Relaxed structures: amorphous W78Si22

A learned potential made each cell by melting and quenching, and DFT then relaxed it at 0 K.

A cell of the glass, with its volume free (22 Si and 78 W atoms), relaxed in r2SCAN:
100
Lattice="11.5679 0 0 0 11.5679 0 0 0 11.5679" pbc="T T T"
W 6.862 8.938 0.013
Si 10.427 11.231 0.103
Si 4.207 11.042 0.223
W 1.378 2.926 0.469
Si 11.439 7.684 0.65
W 4.652 6.637 0.697
W 4.144 2.022 0.791
W 11.331 5.069 0.773
W 7.065 2.674 0.871
W 6.344 0.005 1.046
W 1.92 11.483 0.98
W 9.109 6.988 1.096
Si 7.185 5.423 1.191
Si 2.145 8.637 1.193
W 8.571 9.96 1.673
W 4.635 9.142 1.842
W 11.376 1.251 1.981
W 11.465 9.804 1.954
W 9.323 3.944 2.084
W 5.006 4.367 2.127
W 2.373 4.955 2.104
W 8.399 1.057 2.239
W 6.585 7.701 2.616
W 2.561 2.292 2.863
Si 0.262 3.573 2.908
W 0.871 7.177 2.913
W 4.089 11.424 3.054
Si 10.628 5.717 3.228
W 5.602 1.838 3.252
W 3.639 6.796 3.503
W 9.428 8.417 3.575
W 2.595 9.201 3.605
W 7.25 3.651 3.74
W 8.246 6.033 3.672
W 6.924 10.486 3.701
W 1.413 11.503 3.702
Si 9.845 2.154 3.867
W 10.078 11.172 3.99
Si 0.177 9.151 4.396
W 3.952 4.005 4.529
W 1.321 5.039 4.716
W 5.667 6.024 4.827
W 7.766 1.339 5.015
W 0.521 2.041 4.994
Si 3.191 1.518 5.21
W 10.021 4.182 5.161
Si 5.412 0.359 5.348
Si 4.372 8.266 5.439
W 7.515 8.276 5.396
W 10.429 6.829 5.577
W 3.188 10.582 5.839
W 1.684 7.802 5.929
Si 0.508 11.136 5.937
W 7.751 5.282 6.108
Si 8.031 10.728 6.13
W 5.738 2.886 6.218
W 10.155 9.518 6.303
W 9.985 0.972 6.436
W 3.443 5.984 6.686
W 2.464 3.373 6.833
W 5.723 10.009 6.905
Si 8.343 2.95 7.014
Si 11.345 3.216 7.137
W 0.525 5.627 7.282
W 5.966 7.074 7.34
Si 8.591 7.24 7.384
W 4.21 0.988 7.614
W 1.141 1.176 7.787
W 7.153 0.825 7.992
W 3.741 8.76 7.96
W 9.67 4.996 8.127
W 1.298 10.028 8.08
Si 4.58 3.645 8.325
W 10.764 8.051 8.255
W 6.88 4.651 8.468
W 7.921 9.394 8.519
W 10.224 10.885 8.821
W 9.862 2.018 8.911
Si 2.291 4.893 8.898
W 1.78 7.405 8.9
W 4.366 6.141 9.469
Si 5.781 8.179 9.543
W 5.575 10.652 9.562
W 2.829 2.523 9.742
W 2.94 11.341 9.708
W 0.139 3.761 9.771
W 8.037 6.905 9.825
Si 7.719 2.51 9.987
W 5.441 1.576 10.147
W 10.911 6.41 10.142
W 0.606 0.899 10.336
W 8.135 0.005 10.637
W 0.692 9.448 10.609
W 8.84 4.593 10.838
W 3.636 8.759 10.79
W 9.564 8.96 10.806
W 5.844 4.309 10.865
W 1.951 6.522 11.4
Si 3.44 4.425 11.466
W 9.945 2.24 11.56

A cell of the glass, with its volume free (22 Si and 78 W atoms), relaxed in r2SCAN:
100
Lattice="11.5653 0 0 0 11.5653 0 0 0 11.5653" pbc="T T T"
W 9.515 3.087 0.151
W 3.808 6.6 0.35
Si 7.714 8.667 0.347
Si 4.393 9.069 0.342
Si 11.258 1.175 0.617
W 10.194 7.77 0.653
W 0.727 3.528 0.754
Si 10.839 10.247 0.834
W 6.25 10.866 0.754
Si 3.896 0.773 1.131
W 1.34 6.201 1.135
W 1.706 10.974 1.067
W 3.495 3.691 1.218
W 5.836 5.064 1.377
W 8.866 0.652 1.635
W 6.057 2.014 1.772
W 10.423 5.289 2.038
W 7.876 6.699 2.087
W 5.752 8.225 2.224
W 8.757 9.674 2.327
W 7.95 3.75 2.43
W 2.928 8.56 2.354
Si 1.284 1.494 2.464
W 10.604 2.674 2.708
Si 4.505 10.542 2.723
W 0.31 8.861 2.766
W 3.63 6.165 2.929
W 11.005 11.391 3.142
W 1.59 3.994 3.188
Si 9.873 7.564 3.246
W 3.434 1.851 3.581
W 6.831 10.877 3.571
W 4.927 3.927 3.735
Si 0.721 6.393 3.699
W 2.224 10.879 3.875
W 8.661 1.37 4.086
Si 6.038 1.652 4.213
Si 8.792 5.537 4.168
W 6.253 6.02 4.186
W 7.78 8.074 4.566
W 4.624 8.613 4.694
W 10.959 4.534 4.851
W 1.875 8.204 4.895
W 0.263 1.808 4.977
W 7.523 3.475 5.152
W 4.595 11.434 5.24
W 9.013 10.341 5.335
W 3.762 5.785 5.477
W 10.452 7.867 5.622
W 0.042 10.399 5.566
W 2.152 3.685 5.717
Si 6.591 9.839 5.863
Si 2.502 1.196 5.978
W 4.681 2.695 6.168
W 1.091 6.018 6.361
W 6.781 0.751 6.545
W 9.728 0.956 6.527
W 2.537 10.292 6.504
Si 5.953 4.851 6.594
W 8.393 5.764 6.663
W 5.802 7.397 6.838
W 10.772 3.31 7.186
W 3.186 7.816 7.208
Si 0.775 8.456 7.274
W 8.159 8.36 7.39
W 7.642 3.043 7.728
W 4.978 9.885 7.692
W 0.666 0.662 7.809
W 10.619 6.682 8.021
W 10.404 9.91 8.003
W 3.881 0.675 8.114
W 3.783 5.266 8.069
Si 8.108 10.747 8.063
W 2.323 2.795 8.193
Si 5.219 2.979 8.541
Si 0.696 4.742 8.55
W 6.774 5.869 8.871
W 9.359 1.328 9.114
W 9.401 4.506 9.15
W 2.071 9.872 9.061
W 6.449 0.496 9.293
W 1.746 6.867 9.366
W 4.328 7.899 9.62
W 6.618 9.177 9.725
W 8.933 7.604 9.812
W 11.527 2.716 9.922
Si 11.299 8.438 9.902
W 0.007 11.229 10.168
W 7.058 3.426 10.347
W 2.375 4.358 10.411
Si 4.887 4.808 10.41
W 4.132 10.841 10.351
W 2.206 1.199 10.544
W 8.892 10.613 10.745
W 4.754 2.173 10.84
W 11.174 5.634 10.772
Si 6.246 6.976 11.186
Si 7.665 1.261 11.255
W 8.432 5.493 11.435
W 1.645 8.634 11.479

A cell of the glass, with its volume free (22 Si and 78 W atoms), relaxed in r2SCAN:
100
Lattice="11.56 0 0 0 11.56 0 0 0 11.56" pbc="T T T"
W 6.524 5.403 0.068
W 2.558 1.75 0.226
W 0.816 9.046 0.322
W 3.894 9.178 0.411
W 7.895 0.217 0.557
W 11.384 0.283 0.626
Si 4.19 5.266 0.757
W 2.388 6.872 0.774
W 9.347 9.642 1.065
W 9.631 2.332 1.449
W 1.995 4.149 1.397
W 8.008 7.239 1.408
Si 6.486 9.663 1.432
W 5.15 3.264 1.603
Si 10.798 4.676 1.673
W 4.976 0.397 1.786
W 5.085 7.393 1.838
W 10.902 7.549 1.772
W 2.504 11.056 1.976
W 8.076 4.241 2.276
W 0.516 1.825 2.447
Si 7.198 1.826 2.363
W 2.326 8.168 2.94
W 0.235 10.161 2.885
W 9.437 11.555 2.989
W 3.189 2.218 3.057
W 0.766 5.846 3.208
W 4.578 9.662 3.242
W 3.602 5.206 3.324
W 6.3 5.777 3.391
W 9.413 6.401 3.564
W 7.212 8.565 3.668
Si 9.667 9.072 3.674
W 6.685 11.32 3.695
Si 1.365 3.612 4.03
W 10.41 3.708 3.996
Si 1.606 0.42 4.21
W 5.703 2.825 4.261
Si 0.167 7.956 4.443
W 8.36 1.906 4.653
W 4.526 7.471 4.741
W 4.155 0.447 4.772
Si 8.031 4.5 4.868
W 10.922 1.257 5.022
W 2.366 9.705 5.085
W 2.183 6.201 5.504
W 3.245 3.403 5.554
W 11.251 10.326 5.618
Si 6.856 7.357 5.725
W 8.394 10.519 5.695
W 5.382 5.037 5.847
W 10.864 5.749 5.767
W 9.384 7.924 5.924
W 5.584 9.628 6.014
Si 6.419 0.721 6.054
W 0.774 3.505 6.496
W 1.955 0.941 6.599
W 9.732 3.362 6.738
W 7.146 3.018 6.789
W 0.565 7.951 6.951
Si 3.161 8.229 7.008
W 7.87 5.664 7.14
Si 3.904 11.07 7.114
W 4.671 2.28 7.33
W 8.788 0.822 7.54
W 11.298 1.067 7.796
W 5.273 7.098 7.764
W 3.437 5.066 7.937
W 10.076 9.519 7.914
W 7.56 8.422 8.083
W 1.58 10.246 8.07
Si 6.665 10.75 8.076
W 0.932 5.694 8.254
Si 5.863 4.524 8.406
W 10.042 6.43 8.459
W 2.025 2.967 8.786
W 4.469 9.452 8.928
Si 10.858 3.769 9.03
W 8.25 3.79 9.119
W 3.578 0.788 9.227
W 6.606 1.497 9.226
Si 0.185 8.206 9.452
Si 7.789 6.335 9.646
W 2.544 7.642 9.555
W 8.408 10.59 9.897
Si 0.893 1.109 9.951
W 10.984 10.638 10.003
W 4.479 3.723 10.247
W 9.57 1.672 10.291
Si 2.313 4.998 10.392
Si 4.634 6.945 10.594
W 9.54 8.046 10.582
W 2.28 10.7 10.693
W 5.703 10.864 10.706
W 6.695 8.285 10.778
W 0.138 6.087 11.055
Si 5.015 1.572 11.184
W 9.311 4.812 11.242
W 0.217 3.181 11.325
W 7.289 2.765 11.511

A cell of the glass, with its volume free (22 Si and 78 W atoms), relaxed in r2SCAN:
100
Lattice="11.5792 0 0 0 11.5792 0 0 0 11.5792" pbc="T T T"
Si 6.888 0.645 0.139
W 0.235 5.871 0.11
Si 4.151 6.97 0.06
W 6.041 8.798 0.09
W 3.051 4.68 0.178
W 10.086 3.867 0.551
Si 9.354 6.73 0.58
Si 8.74 8.99 0.717
W 10.398 10.896 0.789
Si 5.601 3.894 0.881
W 3.237 9.022 0.917
W 2.578 1.989 1.005
W 7.901 4.883 1.519
W 0.372 8.607 1.492
W 1.48 11.169 1.52
W 8.369 2.008 1.708
W 11.392 1.686 1.883
W 5.407 1.531 2.003
W 2.112 6.624 2.03
Si 3.982 11.15 1.952
W 7.408 10.695 2.145
W 5.328 6.09 2.158
W 0.929 4.07 2.427
W 7.731 7.605 2.449
W 3.708 3.713 2.702
W 10.417 6.177 2.692
W 5.453 9.089 2.815
Si 9.968 3.622 3.102
W 9.692 9.282 3.134
W 6.448 3.578 3.328
W 9.546 0.481 3.541
W 2.484 1.229 3.617
W 2.605 9.58 3.573
Si 3.877 7.417 3.669
W 0.237 10.841 3.809
Si 7.128 1.119 3.859
W 0.236 7.958 4.119
W 8.113 5.408 4.224
W 5.135 11.272 4.185
W 4.561 5.202 4.643
W 0.156 2.234 4.791
W 2.256 3.885 4.834
W 6.328 7.321 4.766
W 11.162 5.14 4.91
W 7.391 9.939 4.914
W 8.607 2.848 5.047
W 4.718 2.296 5.135
W 9.21 7.54 5.181
W 2.164 6.575 5.272
Si 3.052 11.298 5.562
W 4.381 8.916 5.757
W 9.796 0.616 6.147
W 10.526 9.662 6.069
Si 0.72 0.133 6.171
W 6.554 4.302 6.211
W 1.681 9.297 6.255
W 6.962 1.151 6.363
Si 11.519 7.15 6.551
Si 10.391 3.291 6.699
W 2.614 1.927 6.769
Si 4.91 6.561 6.763
W 9.315 5.505 7.059
W 5.067 11.079 7.052
W 0.99 4.32 7.217
W 7.087 7.746 7.243
W 3.651 4.532 7.291
W 7.973 10.245 7.482
W 2.394 7.036 7.814
W 11.517 1.584 8.064
W 5.38 2.731 8.087
W 9.629 8.201 8.143
W 8.376 3.087 8.219
Si 8.925 0.713 8.438
Si 0.634 8.825 8.495
W 1.791 11.301 8.459
W 6.728 5.348 8.586
Si 3.997 0.789 8.848
W 11.441 6.348 8.909
W 3.415 9.365 8.981
Si 5.995 9.568 9.003
W 4.919 7.233 9.194
W 10.616 10.73 9.208
W 6.601 0.752 9.257
W 2.377 2.616 9.513
W 10.857 3.716 9.463
Si 1.993 5.084 9.496
Si 7.684 7.795 9.789
Si 4.771 4.428 9.884
W 9.097 5.564 10.024
W 8.187 10.367 10.324
W 1.966 7.427 10.508
W 10.548 8.339 10.649
W 7.383 3.332 10.657
W 0.543 1.044 10.752
W 9.285 1.426 10.798
W 1.176 9.949 10.754
W 4.849 2.1 10.905
W 3.267 11.502 11.048
W 6.511 6.144 11.274
Si 0.872 3.429 11.488

A cell of the glass, with its volume free (22 Si and 78 W atoms), relaxed in r2SCAN:
100
Lattice="11.5838 0 0 0 11.5838 0 0 0 11.5838" pbc="T T T"
W 8.133 11.173 0.036
W 10.054 8.707 0.092
W 3.866 1.975 0.228
W 3.466 4.949 0.332
Si 9.364 6.285 0.365
Si 3.396 9.594 0.589
W 9.917 1.895 0.669
W 5.086 11.314 0.761
W 6.124 5.974 0.868
Si 1.166 8.244 0.925
W 8.101 4.185 1.24
W 10.965 10.904 1.25
W 6.13 8.877 1.327
Si 5.332 3.6 1.38
W 6.999 1.783 1.457
W 3.738 7.33 1.551
W 10.918 4.492 1.881
W 2.292 11.479 1.927
W 2.353 3.051 2.27
W 10.926 7.206 2.26
W 1.717 5.695 2.369
W 0.077 1.649 2.451
W 8.171 7.073 2.471
Si 9.497 9.307 2.578
Si 6.572 11.171 2.656
W 9.048 0.195 2.889
Si 4.149 5.129 2.98
Si 1.94 8.658 3.147
W 4.487 1.262 3.212
W 4.469 9.609 3.207
W 5.762 7.084 3.435
W 9.175 2.735 3.504
W 6.59 4.324 3.471
W 0.179 10.378 3.702
Si 6.888 1.769 4.002
W 9.467 5.255 4.005
W 7.429 9.357 3.997
Si 1.754 1.504 4.349
Si 2.823 10.994 4.314
Si 0.324 6.226 4.364
W 0.329 3.717 4.477
W 3.337 7.237 4.593
W 3.213 3.494 4.814
W 9.945 7.969 4.808
W 10.873 1.087 4.936
Si 9.68 10.509 5.119
W 5.598 11.225 5.165
W 7.532 6.664 5.357
W 5.033 5.342 5.56
W 7.782 3.971 5.845
W 1.162 8.185 5.754
W 5.525 2.458 5.924
W 5.586 8.314 5.918
W 8.11 1.041 6.022
W 3.545 9.671 6.227
W 3.433 1.003 6.311
W 1.885 5.325 6.34
W 1.105 11.022 6.257
W 10.143 3.051 6.501
W 10.536 5.899 6.525
W 7.931 9.801 6.614
W 1.08 2.337 6.835
Si 8.802 7.523 7.244
W 10.793 9.033 7.251
W 10.406 0.21 7.439
W 3.66 6.982 7.513
W 3.85 3.807 7.559
W 5.836 11.025 7.815
Si 5.92 5.361 8.02
W 6.941 2.701 8.145
Si 9.126 4.371 8.344
W 0.905 6.961 8.253
W 1.859 9.465 8.339
W 6.616 7.884 8.411
Si 4.607 1.592 8.5
Si 8.177 0.471 8.615
W 0.21 4.509 8.653
Si 4.346 9.134 8.684
Si 1.175 0.333 8.767
W 8.768 9.505 9.12
W 10.978 2.194 9.34
W 2.412 2.47 9.361
W 2.661 5.293 9.443
W 9.757 6.75 9.356
Si 11.399 8.693 9.663
W 5.206 3.793 10.105
W 7.492 5.244 10.083
W 3.543 11.301 10.081
W 10.363 11.338 10.142
W 4.955 6.753 10.168
W 6.148 0.951 10.307
Si 6.192 9.918 10.315
W 8.207 2.476 10.446
W 2.589 7.893 10.406
W 10.056 4.289 10.773
W 7.551 7.9 11.012
W 1.195 10.246 10.996
W 0.413 6.261 11.125
W 1.114 1.158 11.382
W 0.973 3.71 11.496

A cell of the glass, with its volume free (22 Si and 78 W atoms), relaxed in r2SCAN:
100
Lattice="11.6095 0 0 0 11.6095 0 0 0 11.6095" pbc="T T T"
W 5.87 4.585 0.026
W 5.815 1.936 0.408
W 0.687 6.635 0.383
W 3.352 8.408 0.632
W 10.408 4.738 0.727
W 2.58 1.408 0.784
W 11.534 1.969 0.83
W 7.864 6.065 0.819
W 4.65 11.004 0.96
W 9.057 10.338 1.199
W 8.379 3.115 1.519
W 6.343 8.906 1.484
W 0.242 10.902 1.739
Si 1.149 4.15 1.802
W 3.623 3.712 1.971
W 5.21 6.337 1.99
W 9.853 7.695 1.987
W 7.011 0.435 2.254
W 2.535 6.2 2.481
W 1.154 8.555 2.502
W 2.809 10.719 2.644
W 9.902 0.861 2.678
Si 4.445 1.232 2.734
W 6.018 3.404 2.989
Si 7.438 7.074 3.029
Si 3.973 8.399 2.951
W 8.865 5.119 3.149
W 10.798 3.272 3.151
W 1.588 1.716 3.258
W 11.568 5.96 3.337
Si 7.89 9.403 3.376
W 5.401 10.509 3.888
W 8.228 2.63 4.144
W 10.324 9.86 4.157
Si 0.883 11.168 4.241
W 4.301 5.291 4.282
W 5.775 7.94 4.606
W 8.282 11.515 4.638
W 3.687 2.707 4.657
W 9.642 7.129 4.69
W 6.003 1.202 4.95
W 1.079 3.91 4.883
Si 0.489 8.196 4.918
Si 2.174 6.399 5.09
W 2.97 9.128 5.108
W 7.119 5.705 5.202
W 3.409 0.086 5.253
W 10.862 1.623 5.379
Si 5.8 3.649 5.627
W 9.907 4.301 5.622
W 7.843 8.882 5.927
Si 8.433 1.83 6.462
Si 9.735 10.691 6.51
W 1.782 1.624 6.604
W 0.144 5.939 6.559
W 4.223 6.589 6.629
W 0.642 10.756 6.626
W 2.94 4.288 6.658
W 10.584 8.445 6.879
W 4.924 9.203 6.903
W 9.003 6.311 7.25
W 7.394 11.181 7.235
W 4.771 1.954 7.254
W 1.813 8.106 7.262
Si 6.534 7.115 7.383
W 0.313 3.422 7.774
W 6.831 4.402 7.761
W 10.335 0.924 7.998
Si 9.268 3.661 8.093
W 2.756 10.483 8.255
Si 5.216 11.269 8.267
Si 8.477 8.576 8.456
Si 4.044 7.654 8.848
W 7.742 1.697 8.886
W 2.919 2.88 8.874
W 1.908 5.8 8.923
Si 11.464 7.42 9.018
W 11.574 9.979 9.01
W 4.742 5.171 9.073
W 1.169 0.951 9.332
W 10.791 5.11 9.511
Si 5.655 2.882 9.572
W 7.637 6.243 9.569
W 8.909 10.755 9.713
W 4.102 0.796 10.147
W 10.461 2.506 10.105
W 1.985 8.362 10.058
W 4.76 9.628 10.241
W 8.166 3.719 10.541
W 1.214 3.825 10.764
W 5.533 7.168 10.939
Si 9.857 6.849 10.995
W 8.075 8.562 11.048
Si 10.961 11.584 10.957
Si 3.765 3.32 11.11
W 2.026 10.704 11.197
Si 6.801 10.938 11.28
W 3.226 5.815 11.443
W 11.124 9.031 11.463
W 8.628 1.062 11.599
